Relaxed structures from a DFT study of the reaction P (adatom) + Si (top layer) → P (top layer) + Si (adatom) (incorporation of an adatom) on clean Si(001)-2×1

They can include metastable forms and reference structures, such as a clean host or a free molecule. Learned potentials proposed many of the starting structures, and made any amorphous part.

A slab (H32PSi112, net moment 1 μB), relaxed in r2SCAN+rVV10 with the first 64 atoms held:
145
Lattice="15.3748 0 0 0 15.3748 0 0 0 22.5" pbc="T T F"
H 1.922 0.789 6
H 5.766 0.789 6
H 9.609 0.789 6
H 13.453 0.789 6
H 1.922 3.055 6
H 5.766 3.055 6
H 9.609 3.055 6
H 13.453 3.055 6
H 1.922 4.633 6
H 5.766 4.633 6
H 9.609 4.633 6
H 13.453 4.633 6
H 1.922 6.899 6
H 5.766 6.899 6
H 9.609 6.899 6
H 13.453 6.899 6
H 1.922 8.476 6
H 5.766 8.476 6
H 9.609 8.476 6
H 13.453 8.476 6
H 1.922 10.742 6
H 5.766 10.742 6
H 9.609 10.742 6
H 13.453 10.742 6
H 1.922 12.32 6
H 5.766 12.32 6
H 9.609 12.32 6
H 13.453 12.32 6
H 1.922 14.586 6
H 5.766 14.586 6
H 9.609 14.586 6
H 13.453 14.586 6
Si 1.922 1.922 6.968
Si 5.766 1.922 6.968
Si 9.609 1.922 6.968
Si 13.453 1.922 6.968
Si 1.922 5.766 6.968
Si 5.766 5.766 6.968
Si 9.609 5.766 6.968
Si 13.453 5.766 6.968
Si 1.922 9.609 6.968
Si 5.766 9.609 6.968
Si 9.609 9.609 6.968
Si 13.453 9.609 6.968
Si 1.922 13.453 6.968
Si 5.766 13.453 6.968
Si 9.609 13.453 6.968
Si 13.453 13.453 6.968
Si 0 1.922 8.327
Si 3.844 1.922 8.327
Si 7.687 1.922 8.327
Si 11.531 1.922 8.327
Si 0 5.766 8.327
Si 3.844 5.766 8.327
Si 7.687 5.766 8.327
Si 11.531 5.766 8.327
Si 0 9.609 8.327
Si 3.844 9.609 8.327
Si 7.687 9.609 8.327
Si 11.531 9.609 8.327
Si 0 13.453 8.327
Si 3.844 13.453 8.327
Si 7.687 13.453 8.327
Si 11.531 13.453 8.327
Si 3.885 0.011 9.66
Si 7.669 0.001 9.678
Si 11.581 0.001 9.687
Si 15.357 0.002 9.681
Si 3.881 3.843 9.7
Si 7.636 3.84 9.697
Si 11.534 3.837 9.7
Si 15.32 3.845 9.678
Si 3.906 7.689 9.682
Si 7.664 7.691 9.684
Si 11.575 7.695 9.691
Si 15.356 7.687 9.687
Si 3.858 11.518 9.672
Si 7.65 11.531 9.688
Si 11.561 11.529 9.681
Si 15.326 11.527 9.674
Si 1.948 0.002 10.939
Si 1.899 3.845 10.939
Si 1.953 7.686 10.942
Si 1.9 11.529 10.94
Si 9.626 0.004 10.957
Si 9.575 3.819 10.994
Si 9.616 7.717 10.96
Si 9.612 11.534 10.962
Si 5.765 0.033 11.088
Si 13.479 0.005 11.131
Si 13.431 3.849 11.13
Si 5.789 7.69 11.144
Si 13.473 7.688 11.138
Si 5.737 11.492 11.106
Si 13.446 11.521 11.125
Si 5.764 3.842 11.178
Si 1.923 1.923 12.266
Si 9.553 1.884 12.336
Si 1.925 5.764 12.269
Si 9.578 5.782 12.252
Si 1.929 9.608 12.269
Si 9.589 9.638 12.305
Si 1.944 13.453 12.262
Si 9.679 13.459 12.269
Si 5.694 13.455 12.398
Si 13.475 1.931 12.535
Si 13.46 5.769 12.544
Si 13.47 9.604 12.546
Si 13.515 13.447 12.514
Si 5.778 1.9 12.579
Si 5.783 5.786 12.575
Si 5.782 9.6 12.575
Si 7.714 13.423 13.549
Si 3.737 1.808 13.8
Si 11.449 1.882 13.781
Si 0.115 2.032 13.806
Si 0.109 5.658 13.806
Si 7.839 5.805 13.8
Si 11.405 5.804 13.76
Si 3.742 5.874 13.808
Si 3.744 9.495 13.804
Si 11.43 9.608 13.778
Si 0.118 9.724 13.807
Si 0.138 13.343 13.794
Si 11.507 13.451 13.755
Si 3.768 13.559 13.789
Si 7.778 1.886 13.907
Si 7.818 9.603 13.85
Si 1.009 0.001 14.528
Si 2.86 3.841 14.539
Si 0.99 7.689 14.539
Si 2.881 11.534 14.529
Si 10.472 3.838 14.558
Si 10.618 7.704 14.894
Si 10.821 11.549 14.901
Si 10.805 15.333 14.93
Si 8.453 11.634 15.02
Si 8.43 15.213 15.029
P 8.312 7.696 15.077
Si 8.268 3.876 15.163
Si 0.634 3.845 15.267
Si 3.21 7.686 15.264
Si 0.655 11.538 15.264
Si 3.235 15.365 15.255
Si 7.155 13.416 15.904
